Relaxed crystal structures

NiGaO3 (P-1), relaxed in r2SCAN:
{"group": "P-1", "cell": {"a": 4.861, "b": 4.92, "c": 5.181, "alpha": 62.38, "beta": 89.33, "gamma": 62.3}, "sites": [["Ni", "2i", 0.1549, 0.1917, 0.4634], ["Ga", "2i", 0.3582, 0.7824, 0.0745], ["O", "2i", 0.049, 0.0076, 0.2546], ["O", "2i", 0.2515, 0.2931, 0.7465], ["O", "2i", 0.429, 0.315, 0.2428]]}

GaIr2O6 (P-421m), relaxed in r2SCAN:
{"group": "P-42_1m", "cell": {"a": 4.484, "c": 9.315}, "sites": [["Ga", "2c", 0, 0.5, 0.0773], ["Ir", "2c", 0, 0.5, 0.4133], ["Ir", "2c", 0, 0.5, 0.7533], ["O", "4e", 0.3062, 0.8062, 0.0852], ["O", "4e", 0.308, 0.808, 0.4163], ["O", "4e", 0.3045, 0.8045, 0.7516]]}
